Relaxed crystal structures

KCrUO6(NO3) (P21/c), relaxed in r2SCAN:
{"group": "P2_1/c", "cell": {"a": 10.026, "b": 7.225, "c": 14.292, "beta": 125.16}, "sites": [["K", "4e", 0.1831, 0.0545, 0.1849], ["Cr", "4e", 0.3618, 0.5681, 0.312], ["U", "4e", 0.3149, 0.7038, 0.0389], ["N", "4e", 0.1223, 0.133, 0.4229], ["O", "4e", 0.0362, 0.235, 0.8719], ["O", "4e", 0.1278, 0.6703, 0.4731], ["O", "4e", 0.1702, 0.0231, 0.378], ["O", "4e", 0.1714, 0.0929, 0.5249], ["O", "4e", 0.2321, 0.0933, 0.7666], ["O", "4e", 0.3218, 0.6972, 0.2021], ["O", "4e", 0.3529, 0.6993, 0.4029], ["O", "4e", 0.4529, 0.5232, 0.624], ["O", "4e", 0.4984, 0.0778, 0.3885]]}

K4UO5 (P-1), relaxed in r2SCAN:
{"group": "P-1", "cell": {"a": 6.451, "b": 6.474, "c": 9.714, "alpha": 108.86, "beta": 101.41, "gamma": 102.36}, "sites": [["K", "1a", 0, 0, 0], ["K", "1f", 0.5, 0, 0.5], ["K", "2i", 0.0008, 0.1979, 0.4031], ["K", "2i", 0.4813, 0.1963, 0.9034], ["K", "2i", 0.4963, 0.6113, 0.6973], ["U", "2i", 0.0055, 0.5949, 0.1963], ["O", "2i", 0.1814, 0.4305, 0.0352], ["O", "2i", 0.198, 0.2554, 0.6931], ["O", "2i", 0.1984, 0.716, 0.8415], ["O", "2i", 0.2068, 0.9077, 0.2362], ["O", "2i", 0.2113, 0.592, 0.3896]]}

UO3 (Pm-3m), relaxed in r2SCAN+U:
{"group": "Pm-3m", "cell": {"a": 4.142}, "sites": [["U", "1a", 0, 0, 0], ["O", "3d", 0.5, 0, 0]]}

U2O5 (Pbam), relaxed in r2SCAN:
{"group": "Pbam", "cell": {"a": 6.925, "b": 31, "c": 4.145}, "sites": [["U", "4g", 0.21, 0.2129, 0], ["U", "4g", 0.208, 0.5937, 0], ["U", "4g", 0.2426, 0.9737, 0], ["U", "4g", 0.243, 0.8412, 0], ["O", "4g", 0.0522, 0.6708, 0], ["O", "4g", 0.061, 0.0434, 0], ["O", "4g", 0.0716, 0.535, 0], ["O", "4g", 0.0747, 0.1483, 0], ["O", "4g", 0.1157, 0.7732, 0], ["O", "4g", 0.1665, 0.4049, 0], ["O", "4h", 0.2054, 0.2146, 0.5], ["O", "4h", 0.2061, 0.5961, 0.5], ["O", "4h", 0.2436, 0.9743, 0.5], ["O", "4h", 0.2413, 0.8393, 0.5]]}

K4U3O10 (I4/mmm), relaxed in r2SCAN:
{"group": "I4/mmm", "cell": {"a": 4.308, "c": 30.49}, "sites": [["K", "4e", 0, 0, 0.2923], ["K", "4e", 0, 0, 0.4291], ["U", "2a", 0, 0, 0], ["U", "4e", 0, 0, 0.1406], ["O", "4c", 0, 0.5, 0], ["O", "4e", 0, 0, 0.0706], ["O", "4e", 0, 0, 0.2047], ["O", "8g", 0, 0.5, 0.139]]}

K3U2O7 (I4/mmm), relaxed in r2SCAN:
{"group": "I4/mmm", "cell": {"a": 4.31, "c": 21.881}, "sites": [["K", "2a", 0, 0, 0], ["K", "4e", 0, 0, 0.191], ["U", "4e", 0, 0, 0.4023], ["O", "2b", 0, 0, 0.5], ["O", "4e", 0, 0, 0.3131], ["O", "8g", 0, 0.5, 0.0957]]}

K3U4O12 (Im-3m), relaxed in r2SCAN:
{"group": "Im-3m", "cell": {"a": 8.525}, "sites": [["K", "6b", 0, 0.5, 0.5], ["U", "8c", 0.25, 0.25, 0.25], ["O", "24h", 0, 0.2552, 0.2552]]}

KU2O6 (Fm-3m), relaxed in r2SCAN:
{"group": "Fm-3m", "cell": {"a": 8.453}, "sites": [["K", "4a", 0, 0, 0], ["U", "8c", 0.25, 0.25, 0.25], ["O", "24d", 0, 0.25, 0.25]]}

K2U2O7 (P21/c), relaxed in r2SCAN:
{"group": "P2_1/c", "cell": {"a": 7.02, "b": 8.006, "c": 6.972, "beta": 109.76}, "sites": [["K", "4e", 0.4941, 0.1191, 0.2287], ["U", "4e", 0.0064, 0.6228, 0.7776], ["O", "2a", 0, 0, 0], ["O", "4e", 0.0173, 0.6383, 0.1098], ["O", "4e", 0.2748, 0.1376, 0.8155], ["O", "4e", 0.2876, 0.6202, 0.8713]]}

K2U7O22 (Pbam), relaxed in r2SCAN:
{"group": "Pbam", "cell": {"a": 6.957, "b": 19.675, "c": 7.262}, "sites": [["K", "4g", 0.1905, 0.3129, 0], ["U", "2b", 0, 0, 0.5], ["U", "4g", 0.2294, 0.044, 0], ["U", "4h", 0.023, 0.7839, 0.5], ["U", "4h", 0.0532, 0.5968, 0.5], ["O", "4e", 0, 0, 0.193], ["O", "4g", 0.1095, 0.1232, 0], ["O", "4g", 0.1647, 0.461, 0], ["O", "4h", 0.0689, 0.0938, 0.5], ["O", "4h", 0.163, 0.3262, 0.5], ["O", "4h", 0.193, 0.4867, 0.5], ["O", "4h", 0.205, 0.6929, 0.5], ["O", "8i", 0.0247, 0.7803, 0.251], ["O", "8i", 0.0805, 0.5928, 0.241]]}

U2O5 (C2/c), relaxed in r2SCAN:
{"group": "C2/c", "cell": {"a": 9.222, "b": 6.746, "c": 7.987, "beta": 115.37}, "sites": [["U", "4a", 0, 0, 0], ["U", "4e", 0, 0.4677, 0.25], ["O", "4e", 0, 0.1086, 0.25], ["O", "8f", 0.0083, 0.303, 0.9613], ["O", "8f", 0.2338, 0.4717, 0.3625]]}
